Relaxed structures from a DFT study of the reaction Al (adatom) + As (top layer) → Al (top layer) + As (adatom) (an adatom's exchange into the top layer) on clean Si(001)-2×1, with its top layer of As

They can include metastable forms and reference structures, such as a clean host or a free molecule. Learned potentials proposed many of the starting structures, and made any amorphous part.

A slab (AlAs16H32Si96, net moment 1 μB), relaxed in r2SCAN+rVV10 with the first 64 atoms held:
145
Lattice="15.3748 0 0 0 15.3748 0 0 0 25" pbc="T T F"
H 1.922 0.789 6
H 5.766 0.789 6
H 9.609 0.789 6
H 13.453 0.789 6
H 1.922 3.055 6
H 5.766 3.055 6
H 9.609 3.055 6
H 13.453 3.055 6
H 1.922 4.633 6
H 5.766 4.633 6
H 9.609 4.633 6
H 13.453 4.633 6
H 1.922 6.899 6
H 5.766 6.899 6
H 9.609 6.899 6
H 13.453 6.899 6
H 1.922 8.476 6
H 5.766 8.476 6
H 9.609 8.476 6
H 13.453 8.476 6
H 1.922 10.742 6
H 5.766 10.742 6
H 9.609 10.742 6
H 13.453 10.742 6
H 1.922 12.32 6
H 5.766 12.32 6
H 9.609 12.32 6
H 13.453 12.32 6
H 1.922 14.586 6
H 5.766 14.586 6
H 9.609 14.586 6
H 13.453 14.586 6
Si 1.922 1.922 6.968
Si 5.766 1.922 6.968
Si 9.609 1.922 6.968
Si 13.453 1.922 6.968
Si 1.922 5.766 6.968
Si 5.766 5.766 6.968
Si 9.609 5.766 6.968
Si 13.453 5.766 6.968
Si 1.922 9.609 6.968
Si 5.766 9.609 6.968
Si 9.609 9.609 6.968
Si 13.453 9.609 6.968
Si 1.922 13.453 6.968
Si 5.766 13.453 6.968
Si 9.609 13.453 6.968
Si 13.453 13.453 6.968
Si 0 1.922 8.327
Si 3.844 1.922 8.327
Si 7.687 1.922 8.327
Si 11.531 1.922 8.327
Si 0 5.766 8.327
Si 3.844 5.766 8.327
Si 7.687 5.766 8.327
Si 11.531 5.766 8.327
Si 0 9.609 8.327
Si 3.844 9.609 8.327
Si 7.687 9.609 8.327
Si 11.531 9.609 8.327
Si 0 13.453 8.327
Si 3.844 13.453 8.327
Si 7.687 13.453 8.327
Si 11.531 13.453 8.327
Si 3.887 0 9.684
Si 7.644 0 9.685
Si 11.574 0 9.685
Si 15.331 0 9.684
Si 3.878 3.838 9.671
Si 7.659 3.849 9.695
Si 11.559 3.849 9.695
Si 15.34 3.838 9.671
Si 3.884 7.687 9.681
Si 7.646 7.688 9.689
Si 11.572 7.688 9.689
Si 15.334 7.686 9.681
Si 3.877 11.537 9.67
Si 7.66 11.526 9.695
Si 11.558 11.526 9.695
Si 15.341 11.537 9.671
Si 1.922 0 10.931
Si 1.922 3.842 10.931
Si 1.922 7.686 10.933
Si 1.922 11.533 10.931
Si 9.609 15.373 10.938
Si 9.609 3.89 10.993
Si 9.609 7.689 10.953
Si 9.609 11.49 10.995
Si 5.753 3.825 11.12
Si 13.465 3.825 11.12
Si 5.759 7.683 11.146
Si 13.459 7.683 11.146
Si 5.752 11.553 11.118
Si 13.466 11.553 11.118
Si 5.765 0.001 11.153
Si 13.453 0.001 11.153
Si 1.922 1.922 12.227
Si 9.609 1.928 12.235
Si 1.922 5.763 12.228
Si 1.922 9.61 12.227
Si 9.609 13.448 12.244
Si 1.922 13.454 12.227
Si 9.609 5.825 12.332
Si 9.609 9.553 12.333
Si 5.739 5.728 12.526
Si 13.479 5.728 12.526
Si 5.723 9.645 12.512
Si 13.496 9.645 12.512
Si 5.762 1.923 12.564
Si 13.456 1.923 12.564
Si 5.763 13.454 12.564
Si 13.455 13.454 12.565
Si 0.172 1.923 13.743
Si 3.671 1.923 13.742
Si 7.855 1.925 13.747
Si 11.363 1.924 13.747
Si 0.17 5.762 13.737
Si 3.674 5.761 13.737
Si 0.173 9.612 13.74
Si 3.67 9.611 13.74
Si 0.172 13.453 13.742
Si 3.672 13.452 13.742
Si 7.767 5.756 13.767
Si 11.451 5.755 13.767
Si 7.746 9.615 13.756
Si 11.472 9.614 13.757
Si 7.851 13.456 13.753
Si 11.367 13.455 13.754
As 0.643 0 15.169
As 3.2 0 15.169
As 8.331 0.005 15.178
As 10.887 0.004 15.178
As 0.643 3.844 15.168
As 3.2 3.844 15.168
As 8.325 3.845 15.18
As 10.892 3.845 15.179
As 0.635 7.686 15.161
As 3.209 7.685 15.161
As 7.401 7.673 15.203
As 11.815 7.672 15.204
As 0.643 11.531 15.168
As 3.2 11.531 15.169
As 8.328 11.51 15.193
As 10.888 11.509 15.193
Al 9.608 8.411 15.851

A slab (AlAs16H32Si96, net moment 1 μB), relaxed in r2SCAN+rVV10 with the first 64 atoms held:
145
Lattice="15.3748 0 0 0 15.3748 0 0 0 22.5" pbc="T T F"
H 1.922 0.789 6
H 5.766 0.789 6
H 9.609 0.789 6
H 13.453 0.789 6
H 1.922 3.055 6
H 5.766 3.055 6
H 9.609 3.055 6
H 13.453 3.055 6
H 1.922 4.633 6
H 5.766 4.633 6
H 9.609 4.633 6
H 13.453 4.633 6
H 1.922 6.899 6
H 5.766 6.899 6
H 9.609 6.899 6
H 13.453 6.899 6
H 1.922 8.476 6
H 5.766 8.476 6
H 9.609 8.476 6
H 13.453 8.476 6
H 1.922 10.742 6
H 5.766 10.742 6
H 9.609 10.742 6
H 13.453 10.742 6
H 1.922 12.32 6
H 5.766 12.32 6
H 9.609 12.32 6
H 13.453 12.32 6
H 1.922 14.586 6
H 5.766 14.586 6
H 9.609 14.586 6
H 13.453 14.586 6
Si 1.922 1.922 6.968
Si 5.766 1.922 6.968
Si 9.609 1.922 6.968
Si 13.453 1.922 6.968
Si 1.922 5.766 6.968
Si 5.766 5.766 6.968
Si 9.609 5.766 6.968
Si 13.453 5.766 6.968
Si 1.922 9.609 6.968
Si 5.766 9.609 6.968
Si 9.609 9.609 6.968
Si 13.453 9.609 6.968
Si 1.922 13.453 6.968
Si 5.766 13.453 6.968
Si 9.609 13.453 6.968
Si 13.453 13.453 6.968
Si 0 1.922 8.327
Si 3.844 1.922 8.327
Si 7.687 1.922 8.327
Si 11.531 1.922 8.327
Si 0 5.766 8.327
Si 3.844 5.766 8.327
Si 7.687 5.766 8.327
Si 11.531 5.766 8.327
Si 0 9.609 8.327
Si 3.844 9.609 8.327
Si 7.687 9.609 8.327
Si 11.531 9.609 8.327
Si 0 13.453 8.327
Si 3.844 13.453 8.327
Si 7.687 13.453 8.327
Si 11.531 13.453 8.327
Si 3.888 0.001 9.684
Si 7.644 -0.001 9.685
Si 11.574 0.001 9.685
Si 15.331 0 9.684
Si 3.879 3.838 9.67
Si 7.66 3.848 9.695
Si 11.558 3.849 9.694
Si 15.341 3.838 9.671
Si 3.883 7.686 9.681
Si 7.645 7.687 9.69
Si 11.572 7.688 9.69
Si 15.334 7.687 9.681
Si 3.878 11.537 9.67
Si 7.661 11.526 9.696
Si 11.558 11.527 9.695
Si 15.342 11.537 9.671
Si 1.922 0 10.931
Si 1.922 3.843 10.931
Si 1.922 7.687 10.932
Si 1.922 11.533 10.931
Si 9.609 15.373 10.938
Si 9.61 3.891 10.993
Si 9.609 7.689 10.954
Si 9.609 11.489 10.997
Si 5.754 3.825 11.119
Si 13.465 3.825 11.119
Si 5.759 7.682 11.147
Si 13.459 7.683 11.146
Si 5.753 11.554 11.118
Si 13.467 11.555 11.117
Si 5.766 0.001 11.154
Si 13.453 0.001 11.152
Si 1.921 1.921 12.227
Si 9.608 1.929 12.234
Si 1.921 5.764 12.227
Si 1.921 9.61 12.227
Si 9.609 13.448 12.244
Si 1.922 13.453 12.227
Si 9.609 5.826 12.332
Si 9.608 9.552 12.334
Si 5.74 5.726 12.526
Si 13.477 5.726 12.523
Si 5.722 9.645 12.512
Si 13.495 9.645 12.51
Si 5.762 1.924 12.564
Si 13.456 1.924 12.562
Si 5.763 13.453 12.565
Si 13.455 13.454 12.563
Si 0.17 1.924 13.741
Si 3.671 1.923 13.742
Si 7.855 1.926 13.747
Si 11.362 1.926 13.745
Si 0.168 5.76 13.734
Si 3.673 5.762 13.736
Si 0.171 9.611 13.737
Si 3.671 9.611 13.739
Si 0.172 13.452 13.741
Si 3.671 13.451 13.741
Si 7.767 5.757 13.767
Si 11.452 5.756 13.765
Si 7.744 9.613 13.757
Si 11.473 9.612 13.756
Si 7.852 13.454 13.754
Si 11.367 13.455 13.752
As 0.643 0.001 15.168
As 3.199 0.001 15.168
As 8.331 0.004 15.176
As 10.886 0.005 15.174
As 0.642 3.844 15.167
As 3.2 3.844 15.168
As 8.326 3.846 15.179
As 10.894 3.846 15.178
As 0.633 7.686 15.159
As 3.207 7.686 15.16
As 7.401 7.671 15.204
As 11.819 7.671 15.203
As 0.643 11.53 15.168
As 3.201 11.53 15.168
As 8.33 11.509 15.192
As 10.888 11.509 15.192
Al 9.611 8.408 15.851

A slab (AlAs16H32Si96, net moment 1 μB), relaxed in r2SCAN+rVV10 with the first 64 atoms held:
145
Lattice="15.3748 0 0 0 15.3748 0 0 0 22.5" pbc="T T F"
H 1.922 0.789 6
H 5.766 0.789 6
H 9.609 0.789 6
H 13.453 0.789 6
H 1.922 3.055 6
H 5.766 3.055 6
H 9.609 3.055 6
H 13.453 3.055 6
H 1.922 4.633 6
H 5.766 4.633 6
H 9.609 4.633 6
H 13.453 4.633 6
H 1.922 6.899 6
H 5.766 6.899 6
H 9.609 6.899 6
H 13.453 6.899 6
H 1.922 8.476 6
H 5.766 8.476 6
H 9.609 8.476 6
H 13.453 8.476 6
H 1.922 10.742 6
H 5.766 10.742 6
H 9.609 10.742 6
H 13.453 10.742 6
H 1.922 12.32 6
H 5.766 12.32 6
H 9.609 12.32 6
H 13.453 12.32 6
H 1.922 14.586 6
H 5.766 14.586 6
H 9.609 14.586 6
H 13.453 14.586 6
Si 1.922 1.922 6.968
Si 5.766 1.922 6.968
Si 9.609 1.922 6.968
Si 13.453 1.922 6.968
Si 1.922 5.766 6.968
Si 5.766 5.766 6.968
Si 9.609 5.766 6.968
Si 13.453 5.766 6.968
Si 1.922 9.609 6.968
Si 5.766 9.609 6.968
Si 9.609 9.609 6.968
Si 13.453 9.609 6.968
Si 1.922 13.453 6.968
Si 5.766 13.453 6.968
Si 9.609 13.453 6.968
Si 13.453 13.453 6.968
Si 0 1.922 8.327
Si 3.844 1.922 8.327
Si 7.687 1.922 8.327
Si 11.531 1.922 8.327
Si 0 5.766 8.327
Si 3.844 5.766 8.327
Si 7.687 5.766 8.327
Si 11.531 5.766 8.327
Si 0 9.609 8.327
Si 3.844 9.609 8.327
Si 7.687 9.609 8.327
Si 11.531 9.609 8.327
Si 0 13.453 8.327
Si 3.844 13.453 8.327
Si 7.687 13.453 8.327
Si 11.531 13.453 8.327
Si 3.888 0 9.682
Si 7.646 0 9.682
Si 11.581 0 9.679
Si 15.334 0 9.683
Si 3.88 3.839 9.675
Si 7.652 3.846 9.689
Si 11.569 3.846 9.685
Si 15.337 3.84 9.675
Si 3.892 7.687 9.691
Si 7.646 7.687 9.693
Si 11.557 7.687 9.701
Si 15.329 7.687 9.683
Si 3.88 11.536 9.674
Si 7.652 11.528 9.689
Si 11.57 11.529 9.685
Si 15.338 11.535 9.675
Si 1.924 0 10.932
Si 9.617 0 10.923
Si 1.921 3.842 10.93
Si 1.92 7.687 10.931
Si 1.921 11.533 10.93
Si 9.615 3.868 10.956
Si 9.593 7.687 10.978
Si 9.615 11.506 10.957
Si 5.766 0 11.149
Si 13.457 0 11.149
Si 5.753 3.829 11.131
Si 13.462 3.83 11.13
Si 5.753 11.546 11.131
Si 13.462 11.545 11.13
Si 5.773 7.687 11.167
Si 13.45 7.687 11.151
Si 1.925 1.921 12.228
Si 9.619 1.922 12.221
Si 1.914 5.764 12.225
Si 1.915 9.611 12.225
Si 1.925 13.454 12.228
Si 9.62 13.453 12.221
Si 9.58 5.777 12.308
Si 9.58 9.598 12.308
Si 5.748 5.729 12.548
Si 13.466 5.739 12.539
Si 5.748 9.646 12.548
Si 13.466 9.636 12.539
Si 5.768 1.918 12.564
Si 13.46 1.921 12.563
Si 5.768 13.456 12.564
Si 13.46 13.454 12.563
Si 0.175 1.921 13.742
Si 3.676 1.921 13.743
Si 7.869 1.892 13.734
Si 11.369 1.918 13.74
Si 0.165 5.761 13.739
Si 3.666 5.758 13.733
Si 0.166 9.614 13.739
Si 3.666 9.616 13.733
Si 0.175 13.454 13.742
Si 3.676 13.454 13.743
Si 7.869 13.483 13.734
Si 11.369 13.456 13.74
Si 7.776 5.639 13.805
Si 11.407 5.739 13.755
Si 11.408 9.636 13.755
Si 7.776 9.735 13.804
Al 8.329 7.687 15.011
As 0.644 0 15.17
As 3.202 0 15.17
As 8.337 0 15.162
As 10.897 0 15.171
As 0.64 3.842 15.17
As 3.197 3.844 15.167
As 8.339 3.75 15.199
As 10.902 3.825 15.189
As 0.635 7.688 15.163
As 3.2 7.687 15.154
As 11.7 7.688 15.19
As 0.64 11.532 15.17
As 3.197 11.531 15.167
As 8.339 11.624 15.199
As 10.903 11.55 15.189
As 9.873 7.698 16.843
